Relaxed structures from a DFT study of C on O's site next to N on O's site in Ga2O3 (C2/m)

They can include metastable forms and reference structures, such as a clean host or a free molecule. Learned potentials proposed many of the starting structures, and made any amorphous part.

A periodic cell (CGa68NO100, charge -1), relaxed in DD-r2SCAN (26.5% exact exchange):
170
Lattice="-3.3153 -4.5262 -11.2031 -1.3831 -12.0698 5.6015 -10.7797 6.0349 -5.6015" pbc="T T T"
Ga -13.4 1.497 -15.158
O -12.957 -4.542 -13.404
O -13.012 -1.553 -13.426
O -12.953 1.505 -13.399
Ga -10.099 -3.018 -12.848
Ga -10.075 0.002 -12.777
O -9.108 -4.527 -12.564
O -9.094 -1.535 -12.557
Ga -13.291 -0.027 -12.27
Ga -13.293 -6.042 -12.239
Ga -13.308 -3.037 -12.243
O -11.421 -6.049 -11.557
O -5.332 -4.543 -11.565
O -11.435 -3.068 -11.57
O -11.507 -0.183 -11.633
O -13.453 -7.561 -10.834
O -7.373 -6.045 -10.836
O -13.469 -4.554 -10.848
O -7.366 -3.052 -10.835
C -9.621 1.508 -10.477
Ga -5.501 -6.04 -10.168
Ga -11.586 -4.538 -10.169
Ga -5.494 -3.028 -10.17
Ga -11.597 -1.526 -10.185
Ga -11.558 1.508 -10.166
Ga -11.589 -10.564 -10.135
Ga -11.581 -7.557 -10.135
O -3.609 -6.041 -9.851
O -9.697 -10.565 -9.788
O -9.681 -7.548 -9.837
O -9.69 -4.545 -9.832
O -9.709 -1.564 -9.826
Ga -8.7 -3.035 -9.551
Ga -8.758 0.016 -9.627
Ga -8.703 -9.056 -9.536
Ga -8.698 -6.043 -9.54
O -11.881 -12.06 -8.964
O -11.873 -9.067 -8.96
O -5.833 -7.553 -9.014
O -11.927 -6.042 -9.006
O -5.831 -4.536 -9.011
O -11.949 -3.036 -9.017
O -5.798 -1.533 -9
O -11.962 -0.023 -9.018
O -11.96 3.039 -9.017
O -8.296 -12.052 -7.771
O -8.291 -9.071 -7.769
O -8.234 -6.033 -7.782
O -8.239 -3.026 -7.787
O -8.285 -0.006 -7.836
Ga -5.371 -7.549 -7.251
Ga -11.478 -3.018 -7.261
Ga -11.482 -0.009 -7.268
Ga -11.483 3.027 -7.268
Ga -5.421 -10.582 -7.246
Ga -11.455 -9.051 -7.171
Ga -11.472 -6.03 -7.24
Ga -5.387 -4.528 -7.248
Ga -5.376 -1.508 -7.238
O -10.485 1.51 -7.052
O -4.408 -12.081 -6.975
O -4.423 -9.081 -6.975
O -10.469 -7.516 -6.952
O -4.398 -6.033 -6.967
O -10.484 -4.518 -6.965
O -10.495 -1.512 -6.96
O -10.488 4.527 -6.96
O -4.403 -3.023 -6.947
Ga -2.511 -2.997 -6.663
Ga -8.593 -1.501 -6.668
Ga -8.585 1.509 -6.689
Ga -8.581 -13.582 -6.622
Ga -8.631 -10.561 -6.564
Ga -8.574 -7.539 -6.616
Ga -8.589 -4.524 -6.628
N -10.612 -10.561 -6.384
O -6.69 -13.625 -5.97
O -6.737 -10.566 -5.954
O -12.887 -8.867 -6.03
O -6.682 -7.501 -5.96
O -12.813 -5.986 -5.968
O -6.706 -4.509 -5.952
O -6.72 -1.499 -5.964
O -6.735 1.515 -5.969
O -8.764 0.005 -5.262
O -8.758 3.023 -5.254
O -8.679 -12.184 -5.218
O -8.675 -8.939 -5.215
O -2.716 -7.597 -5.249
O -8.74 -5.999 -5.23
O -2.635 -4.521 -5.248
O -8.752 -3.007 -5.241
O -2.713 -1.452 -5.241
Ga -12.976 -7.53 -4.581
Ga -6.862 -6.017 -4.56
Ga -6.878 -3.009 -4.563
Ga -6.899 0.01 -4.571
Ga -6.887 -12.08 -4.545
Ga -6.882 -9.032 -4.541
Ga -6.894 3.028 -4.544
O -4.983 -15.103 -4.253
O -4.997 -12.062 -4.264
O -11.075 1.49 -4.292
O -4.996 -9.05 -4.234
O -11.086 -7.49 -4.221
O -4.966 -6.009 -4.23
O -11.069 -4.514 -4.232
O -4.98 -3.012 -4.23
O -11.073 -1.514 -4.239
O -5.01 0.015 -4.225
Ga -4.029 -13.576 -3.973
Ga -4.012 -10.558 -3.955
Ga -10.137 -9.071 -4.024
Ga -3.962 -4.509 -3.958
Ga -10.077 -3.014 -3.951
Ga -10.086 -0.007 -3.963
Ga -10.102 3 -3.985
Ga -4.014 -7.539 -3.949
Ga -10.074 -6.021 -3.946
Ga -4.015 -1.49 -3.945
O -7.217 -10.556 -3.406
O -7.18 -7.508 -3.391
O -7.218 -4.511 -3.402
O -7.229 -1.501 -3.412
O -7.242 1.513 -3.411
O -3.616 -13.545 -2.214
O -3.573 -10.55 -2.191
O -9.662 -9.047 -2.232
O -3.574 -7.538 -2.182
O -9.61 -6.031 -2.181
O -3.554 -4.518 -2.181
O -9.627 -3.023 -2.185
O -3.563 -1.502 -2.182
O -3.549 1.508 -2.187
Ga -6.782 -10.549 -1.647
Ga -6.77 -7.528 -1.627
Ga -6.776 -4.516 -1.638
Ga -6.781 -1.504 -1.646
O -5.805 -12.053 -1.351
O -5.797 -9.043 -1.35
O -11.853 -4.542 -1.373
O -5.791 -3.009 -1.357
O -5.793 -6.019 -1.324
Ga -9.971 -7.555 -1.061
Ga -3.909 -12.058 -1.034
Ga -3.903 -9.048 -1.032
Ga -3.896 -6.029 -1.035
Ga -9.964 -4.533 -1.027
Ga -3.897 -3.012 -1.034
Ga -3.897 0.004 -1.031
O -2.025 -9.041 -0.363
O -2.024 -6.037 -0.364
O -2.02 -3.022 -0.362
O -8.105 -7.547 -0.344
O -8.096 -4.527 -0.335
O -4.071 -10.539 0.361
O -4.067 -7.538 0.368
O -10.129 -6.04 0.372
O -4.064 -4.526 0.369
Ga -2.187 -10.558 1.031
Ga -2.188 -7.547 1.034
Ga -2.193 -4.534 1.036
O -6.378 -9.052 1.364
Ga -5.392 -10.557 1.656
Ga -5.389 -7.548 1.665
O -2.546 -12.055 2.188
O -2.533 -9.052 2.187
O -2.535 -6.043 2.187
Ga -2.077 -12.074 3.943
Ga -2.063 -9.072 3.945

A periodic cell (CGa68NO100, charge +3), relaxed in r2SCAN:
170
Lattice="-3.3555 -4.5596 -11.2827 -1.3864 -12.1589 5.6413 -10.8701 6.0794 -5.6413" pbc="T T T"
Ga -13.519 -1.527 -15.241
Ga -13.525 1.51 -15.234
O -13.082 -4.532 -13.486
O -13.032 -1.521 -13.487
O -13.053 1.52 -13.474
Ga -10.198 -3.038 -12.936
Ga -10.159 0.005 -12.94
O -9.209 -4.569 -12.635
O -9.187 -1.528 -12.639
Ga -13.437 -6.054 -12.323
Ga -13.427 -3.022 -12.329
Ga -13.328 -0.011 -12.308
O -11.544 -6.077 -11.631
O -5.352 -4.481 -11.645
O -11.525 -3.045 -11.634
O -11.489 -0.005 -11.631
O -7.389 -6.095 -10.961
O -13.614 -7.604 -10.912
O -13.607 -4.547 -10.94
O -7.39 -3.111 -10.875
O -13.56 -1.545 -10.925
Ga -5.427 -6.004 -10.567
Ga -5.515 -2.837 -10.436
Ga -11.696 -10.636 -10.212
Ga -11.727 -7.605 -10.225
Ga -11.717 -4.555 -10.242
Ga -11.664 -1.548 -10.236
Ga -11.667 1.513 -10.235
O -9.791 -7.614 -9.917
O -9.785 -4.537 -9.914
O -9.749 -1.54 -9.888
O -9.772 1.506 -9.884
Ga -8.855 -6.07 -9.779
O -3.723 -6.094 -9.802
Ga -8.775 -9.12 -9.582
Ga -8.753 -3.046 -9.582
Ga -8.767 -0.009 -9.617
O -12.042 -12.152 -9.058
O -12.049 -9.118 -9.064
O -12.04 -6.077 -9.082
O -12.037 -3.054 -9.073
O -5.929 -1.516 -9.117
O -12.038 -0.019 -9.098
O -12.03 3.035 -9.07
O -6.159 -5.245 -8.799
C -6.767 -6.315 -8.196
N -8.037 -6.293 -8.004
O -8.303 -12.14 -7.877
O -8.247 -9.143 -7.825
O -8.26 -3.076 -7.811
O -8.302 -0.002 -7.839
Ga -11.514 -0.048 -7.36
Ga -5.487 -10.592 -7.334
Ga -11.553 -9.119 -7.301
Ga -11.571 -6.096 -7.314
Ga -11.55 -3.072 -7.313
Ga -5.479 -1.511 -7.331
Ga -11.519 3.018 -7.328
O -4.514 -9.036 -7.118
Ga -5.492 -7.512 -7.124
O -10.523 -4.595 -7.059
O -4.445 -3.026 -7.093
O -4.468 -12.1 -7.043
O -10.557 -10.633 -7.012
O -10.541 -7.597 -7.044
Ga -5.317 -4.575 -7.042
O -10.543 -1.561 -7.022
O -10.586 1.489 -6.977
O -4.348 -6.086 -6.876
O -10.621 4.569 -6.936
Ga -8.683 -13.636 -6.754
Ga -8.657 -10.65 -6.681
Ga -2.504 -3.036 -6.678
Ga -8.645 -1.505 -6.674
Ga -8.66 1.516 -6.672
Ga -8.673 -7.671 -6.62
Ga -8.691 -4.473 -6.55
O -6.781 -13.615 -6.081
O -6.781 -10.627 -5.988
O -12.882 -9.119 -5.992
O -12.899 -6.092 -6.013
O -6.773 -1.527 -5.987
O -6.784 1.527 -5.979
O -6.78 -4.571 -5.939
O -6.801 -7.617 -5.816
O -8.829 -12.168 -5.297
O -8.849 -9.13 -5.256
O -8.842 -6.055 -5.319
O -2.686 -4.54 -5.265
O -2.699 -1.531 -5.292
O -8.842 0.009 -5.27
O -8.855 3.046 -5.263
O -8.83 -3.022 -5.24
Ga -6.955 -12.094 -4.597
Ga -13.064 -7.608 -4.61
Ga -6.938 0.014 -4.583
Ga -6.951 3.046 -4.569
Ga -6.963 -9.106 -4.514
Ga -6.962 -6.093 -4.483
Ga -6.931 -3.025 -4.537
O -5.059 -12.177 -4.273
O -5.042 -9.127 -4.276
O -11.161 -7.598 -4.262
O -11.16 -4.551 -4.283
O -5.013 -3.056 -4.269
O -11.176 -1.509 -4.281
O -5.114 -15.24 -4.222
O -5.032 -6.077 -4.208
O -5.026 -0.006 -4.245
O -11.22 1.541 -4.232
Ga -4.074 -13.698 -3.968
Ga -4.062 -10.655 -3.985
Ga -10.184 -9.125 -3.955
Ga -4.034 -7.617 -3.996
Ga -10.178 -6.074 -3.98
Ga -10.191 -3.024 -3.954
Ga -4.026 -1.523 -3.981
Ga -10.18 0.006 -3.972
Ga -4.005 -4.569 -3.945
O -7.324 -10.63 -3.405
O -7.319 -4.55 -3.394
O -7.303 -1.507 -3.429
O -7.294 1.523 -3.424
O -7.359 -7.591 -3.345
O -3.578 -13.695 -2.21
O -3.581 -10.667 -2.219
O -9.751 -9.113 -2.175
O -3.568 -7.638 -2.228
O -9.758 -6.07 -2.194
O -3.564 -4.565 -2.16
O -9.725 -3.017 -2.188
O -3.544 -1.527 -2.196
O -3.58 1.528 -2.206
Ga -6.869 -1.516 -1.659
Ga -6.831 -10.642 -1.634
Ga -6.831 -7.602 -1.597
Ga -6.845 -4.559 -1.621
O -5.851 -12.174 -1.382
O -5.834 -9.124 -1.363
O -5.854 -3.029 -1.361
O -5.833 -6.07 -1.341
O -11.978 -4.517 -1.35
Ga -3.937 -12.173 -1.058
Ga -3.924 -9.153 -1.072
Ga -3.938 -6.146 -1.107
Ga -3.965 -3.049 -1.052
Ga -3.967 0.019 -1.099
Ga -10.059 -7.591 -1.025
Ga -10.062 -4.543 -1.035
O -2.025 -9.148 -0.38
O -2.027 -6.148 -0.444
O -8.184 -7.589 -0.323
O -8.193 -4.561 -0.341
O -1.986 -3.066 -0.291
O -4.092 -10.652 0.342
O -4.084 -7.594 0.331
O -10.253 -6.082 0.378
O -4.023 -4.467 0.443
Ga -2.139 -4.761 0.841
Ga -2.201 -10.658 1.008
Ga -2.209 -7.658 1.025
O -6.419 -9.111 1.381
O -6.415 -6.061 1.372
Ga -5.427 -10.633 1.645
Ga -5.426 -7.587 1.635
O -2.556 -12.162 2.186
O -2.568 -9.142 2.177
O -2.557 -6.084 2.155
Ga -2.025 -12.124 3.916
Ga -2.057 -9.069 3.922

A periodic cell (CGa68NO100, charge +1), relaxed in r2SCAN:
170
Lattice="-3.3555 -4.5596 -11.2827 -1.3864 -12.1589 5.6413 -10.8701 6.0794 -5.6413" pbc="T T T"
Ga -13.548 -1.495 -15.253
Ga -13.565 1.517 -15.256
O -13.066 -4.546 -13.49
O -13.064 -1.509 -13.488
O -13.054 1.529 -13.493
Ga -10.185 -3.039 -12.948
Ga -10.188 -0.005 -12.949
O -9.189 -4.558 -12.685
O -9.195 -1.523 -12.659
Ga -13.424 -6.065 -12.321
Ga -13.403 -3.03 -12.33
Ga -13.382 0.017 -12.324
O -11.526 -6.072 -11.645
O -5.393 -4.545 -11.65
O -11.52 -3.038 -11.643
O -11.514 -0.006 -11.638
O -7.46 -6.05 -11.085
O -13.581 -7.595 -10.925
O -13.58 -4.557 -10.93
O -7.455 -3.028 -10.935
O -13.577 -1.527 -10.926
Ga -5.559 -2.982 -10.253
Ga -11.713 -10.649 -10.226
Ga -11.708 -7.614 -10.24
Ga -5.64 -5.991 -10.227
Ga -11.695 -4.568 -10.242
Ga -11.673 -1.534 -10.247
Ga -11.669 1.524 -10.236
O -9.805 -7.639 -9.985
O -9.782 -4.565 -9.92
O -9.765 -1.538 -9.887
O -9.769 1.515 -9.897
Ga -8.802 -6.094 -9.772
O -3.737 -6.084 -9.838
Ga -8.809 -9.151 -9.621
Ga -8.764 -3.06 -9.604
Ga -8.779 -0.009 -9.626
O -12.06 -12.166 -9.071
O -12.04 -9.128 -9.072
O -12.037 -6.087 -9.08
O -5.922 -4.44 -9.081
O -12.034 -3.052 -9.079
O -5.926 -1.482 -9.073
O -12.034 -0.013 -9.097
O -12.018 3.037 -9.059
N -6.472 -7.019 -8.626
C -7.685 -6.702 -8.281
O -8.303 -12.199 -7.852
O -8.31 -9.252 -7.862
O -8.331 -3.069 -7.81
O -8.333 0.013 -7.844
Ga -5.447 -13.667 -7.3
Ga -5.468 -10.619 -7.324
Ga -11.538 -9.12 -7.305
Ga -11.554 -6.112 -7.313
Ga -5.428 -4.525 -7.317
Ga -11.554 -3.07 -7.315
Ga -5.437 -1.504 -7.307
Ga -11.536 -0.032 -7.349
Ga -11.583 3.039 -7.278
O -10.509 -7.602 -7.067
Ga -5.405 -7.559 -7.117
O -10.513 -4.599 -7.069
O -4.462 -12.137 -7.038
O -10.579 -10.656 -7.007
O -4.453 -9.102 -7.047
O -4.415 -6.026 -6.957
O -4.437 -3.015 -7.004
O -10.564 -1.549 -7.012
O -10.608 1.507 -6.976
O -10.602 4.558 -6.98
Ga -8.676 -13.698 -6.689
Ga -8.668 -10.693 -6.677
Ga -8.583 -7.669 -6.7
Ga -2.518 -3.031 -6.694
Ga -8.658 -1.486 -6.691
Ga -8.683 1.532 -6.682
Ga -8.713 -4.421 -6.479
O -6.779 -13.673 -5.999
O -6.771 -10.649 -5.99
O -12.879 -9.113 -5.999
O -12.879 -6.081 -6.007
O -6.805 -4.59 -6.039
O -6.784 -1.519 -6
O -6.794 1.523 -5.996
O -6.716 -7.635 -5.817
O -8.833 -12.161 -5.284
O -8.823 -9.117 -5.282
O -8.828 -6.044 -5.334
O -2.679 -4.541 -5.272
O -2.681 -1.516 -5.297
O -8.855 0.017 -5.277
O -8.867 3.04 -5.273
O -8.837 -2.986 -5.218
Ga -6.936 -12.14 -4.595
Ga -13.058 -7.607 -4.591
Ga -6.918 -3.013 -4.561
Ga -6.951 0.015 -4.59
Ga -6.963 3.041 -4.585
Ga -6.946 -9.119 -4.53
Ga -6.935 -6.097 -4.548
O -5.037 -15.185 -4.272
O -5.03 -12.16 -4.263
O -11.143 -7.598 -4.289
O -11.137 -4.548 -4.304
O -5.024 -3.049 -4.28
O -11.178 -1.495 -4.272
O -5.037 -0.004 -4.278
O -5.026 -9.128 -4.239
O -5.022 -6.077 -4.226
O -11.229 1.552 -4.217
Ga -4.037 -13.678 -3.973
Ga -4.035 -10.646 -3.973
Ga -10.162 -9.121 -3.981
Ga -4.03 -7.609 -3.972
Ga -10.163 -6.077 -3.991
Ga -4.017 -4.56 -3.977
Ga -4.03 -1.52 -4.017
Ga -10.188 0.026 -3.971
Ga -10.206 -3.01 -3.934
O -7.308 -10.637 -3.415
O -7.349 -7.589 -3.373
O -7.299 -4.553 -3.446
O -7.3 -1.504 -3.437
O -7.311 1.523 -3.434
O -3.519 -1.535 -2.263
O -3.555 -13.675 -2.208
O -3.557 -10.645 -2.204
O -9.733 -9.117 -2.197
O -3.57 -7.614 -2.202
O -9.728 -6.077 -2.211
O -3.561 -4.56 -2.193
O -9.707 -3.028 -2.186
O -3.562 1.518 -2.227
Ga -6.851 -4.556 -1.659
Ga -6.839 -1.511 -1.665
Ga -6.829 -10.637 -1.644
Ga -6.841 -7.6 -1.619
O -5.827 -12.15 -1.367
O -5.835 -9.117 -1.363
O -5.846 -6.07 -1.366
O -11.969 -4.549 -1.385
O -5.843 -3.039 -1.414
Ga -3.909 -12.162 -1.053
Ga -3.921 -9.136 -1.05
Ga -3.953 -6.104 -1.078
Ga -3.935 -3.024 -1.083
Ga -3.914 -0.001 -1.11
Ga -10.071 -7.595 -1.046
Ga -10.071 -4.561 -1.041
O -2.016 -9.139 -0.366
O -2.032 -6.136 -0.422
O -8.192 -4.579 -0.368
O -8.193 -7.606 -0.342
O -2.038 -3.065 -0.265
O -4.079 -10.643 0.355
O -4.088 -7.604 0.357
O -10.253 -6.091 0.366
O -4.07 -4.543 0.385
Ga -2.165 -4.709 0.847
Ga -2.19 -10.653 1.039
Ga -2.213 -7.64 1.046
O -6.432 -9.128 1.368
O -6.439 -6.108 1.354
Ga -5.43 -10.641 1.644
Ga -5.434 -7.614 1.665
O -2.525 -12.162 2.198
O -2.54 -9.134 2.203
O -2.546 -6.06 2.166
Ga -2.087 -12.153 3.977

A periodic cell (CGa68NO100, charge -1), relaxed in r2SCAN:
170
Lattice="-3.3555 -4.5596 -11.2827 -1.3864 -12.1589 5.6413 -10.8701 6.0794 -5.6413" pbc="T T T"
Ga -13.522 1.509 -15.262
O -13.065 -4.576 -13.499
O -13.12 -1.563 -13.521
O -13.06 1.517 -13.494
Ga -10.193 -3.04 -12.941
Ga -10.169 0.003 -12.871
O -9.195 -4.56 -12.654
O -9.181 -1.545 -12.649
Ga -13.409 -0.027 -12.357
Ga -13.411 -6.088 -12.328
Ga -13.426 -3.059 -12.332
O -11.537 -3.088 -11.65
O -11.609 -0.18 -11.713
O -11.524 -6.093 -11.637
O -5.388 -4.576 -11.645
O -13.571 -7.617 -10.914
O -7.445 -6.089 -10.915
O -13.587 -4.586 -10.928
O -7.437 -3.073 -10.914
C -9.708 1.519 -10.549
Ga -11.7 -1.537 -10.256
Ga -11.691 -10.642 -10.206
Ga -11.683 -7.613 -10.206
Ga -5.556 -6.085 -10.239
Ga -11.689 -4.572 -10.24
Ga -5.549 -3.051 -10.241
Ga -11.656 1.519 -10.241
O -9.769 -7.604 -9.905
O -3.649 -6.086 -9.918
O -9.778 -4.579 -9.9
O -9.797 -1.575 -9.893
O -9.786 -10.643 -9.847
Ga -8.842 0.019 -9.694
Ga -8.782 -9.123 -9.601
Ga -8.778 -6.088 -9.605
Ga -8.781 -3.057 -9.617
O -5.898 -7.609 -9.078
O -12.04 -6.087 -9.07
O -5.897 -4.57 -9.075
O -12.063 -3.059 -9.081
O -5.863 -1.545 -9.065
O -12.076 -0.023 -9.084
O -12.074 3.062 -9.083
O -11.994 -12.149 -9.028
O -11.986 -9.134 -9.024
O -8.35 -0.006 -7.892
O -8.36 -12.141 -7.825
O -8.356 -9.137 -7.823
O -8.299 -6.077 -7.837
O -8.304 -3.048 -7.843
Ga -5.472 -10.659 -7.3
Ga -5.423 -7.605 -7.304
Ga -11.569 -6.075 -7.294
Ga -5.438 -4.562 -7.302
Ga -11.576 -3.041 -7.315
Ga -5.427 -1.52 -7.292
Ga -11.581 -0.009 -7.324
Ga -11.582 3.049 -7.324
Ga -11.552 -9.119 -7.225
O -10.573 1.521 -7.112
O -4.451 -12.17 -7.027
O -4.466 -9.147 -7.028
O -10.559 -7.573 -7.003
O -4.44 -6.077 -7.018
O -10.574 -4.552 -7.017
O -4.446 -3.046 -6.999
O -10.586 -1.523 -7.011
O -10.579 4.56 -7.011
Ga -8.656 -13.682 -6.67
Ga -8.648 -7.594 -6.664
Ga -8.664 -4.557 -6.676
Ga -2.539 -3.02 -6.71
Ga -8.668 -1.512 -6.717
Ga -8.66 1.52 -6.738
Ga -8.706 -10.639 -6.611
N -10.702 -10.639 -6.425
O -12.993 -8.938 -6.07
O -6.749 -13.725 -6.01
O -6.794 -10.644 -5.994
O -6.74 -7.558 -5.999
O -12.919 -6.032 -6.008
O -6.765 -4.543 -5.992
O -6.779 -1.51 -6.004
O -6.793 1.526 -6.009
O -8.754 -12.272 -5.256
O -8.749 -9.007 -5.254
O -2.744 -7.652 -5.289
O -8.815 -6.045 -5.269
O -2.663 -4.555 -5.288
O -8.827 -3.029 -5.281
O -2.741 -1.465 -5.28
O -8.839 0.005 -5.302
O -8.833 3.045 -5.294
Ga -6.946 -12.17 -4.577
Ga -6.941 -9.099 -4.573
Ga -13.082 -7.585 -4.611
Ga -6.921 -6.061 -4.591
Ga -6.936 -3.031 -4.594
Ga -6.957 0.01 -4.603
Ga -6.952 3.05 -4.575
O -5.027 -15.215 -4.28
O -5.041 -12.151 -4.292
O -5.04 -9.117 -4.263
O -5.009 -6.053 -4.257
O -11.16 -4.547 -4.261
O -5.023 -3.035 -4.257
O -11.164 -1.525 -4.267
O -5.054 0.015 -4.253
O -11.165 1.501 -4.324
O -11.178 -7.546 -4.249
Ga -10.225 -9.141 -4.05
Ga -4.065 -13.677 -3.998
Ga -4.049 -10.636 -3.981
Ga -4.049 -7.595 -3.975
Ga -10.158 -6.066 -3.972
Ga -3.996 -4.542 -3.984
Ga -10.16 -3.036 -3.977
Ga -4.05 -1.501 -3.972
Ga -10.168 -0.007 -3.99
Ga -10.185 3.023 -4.01
O -7.286 -10.634 -3.432
O -7.248 -7.564 -3.416
O -7.287 -4.544 -3.426
O -7.298 -1.512 -3.437
O -7.311 1.525 -3.435
O -3.637 -13.645 -2.229
O -3.595 -10.628 -2.207
O -9.73 -9.114 -2.248
O -3.596 -7.594 -2.197
O -9.678 -6.076 -2.196
O -3.576 -4.552 -2.196
O -9.695 -3.046 -2.2
O -3.584 -1.513 -2.197
O -3.571 1.519 -2.201
Ga -6.837 -10.627 -1.662
Ga -6.831 -4.549 -1.652
Ga -6.835 -1.515 -1.66
Ga -6.824 -7.584 -1.641
O -5.851 -12.143 -1.363
O -5.844 -9.11 -1.362
O -11.946 -4.575 -1.385
O -5.838 -3.031 -1.368
O -5.84 -6.063 -1.332
Ga -10.05 -7.611 -1.07
Ga -3.94 -12.147 -1.043
Ga -3.935 -9.115 -1.041
Ga -3.928 -6.074 -1.043
Ga -10.043 -4.567 -1.035
Ga -3.929 -3.034 -1.042
Ga -3.928 0.004 -1.039
O -2.041 -9.108 -0.364
O -2.039 -6.081 -0.365
O -2.035 -3.045 -0.362
O -8.167 -7.602 -0.344
O -8.159 -4.561 -0.335
O -4.103 -10.617 0.361
O -4.099 -7.594 0.368
O -10.208 -6.085 0.372
O -4.095 -4.56 0.37
Ga -2.203 -10.635 1.04
Ga -2.203 -7.602 1.042
Ga -2.207 -4.568 1.044
O -6.425 -9.119 1.376
Ga -5.431 -10.635 1.67
Ga -5.428 -7.604 1.68
O -2.573 -12.144 2.203
O -2.559 -9.118 2.202
O -2.56 -6.087 2.201
Ga -2.088 -12.163 3.969
Ga -2.074 -9.138 3.971
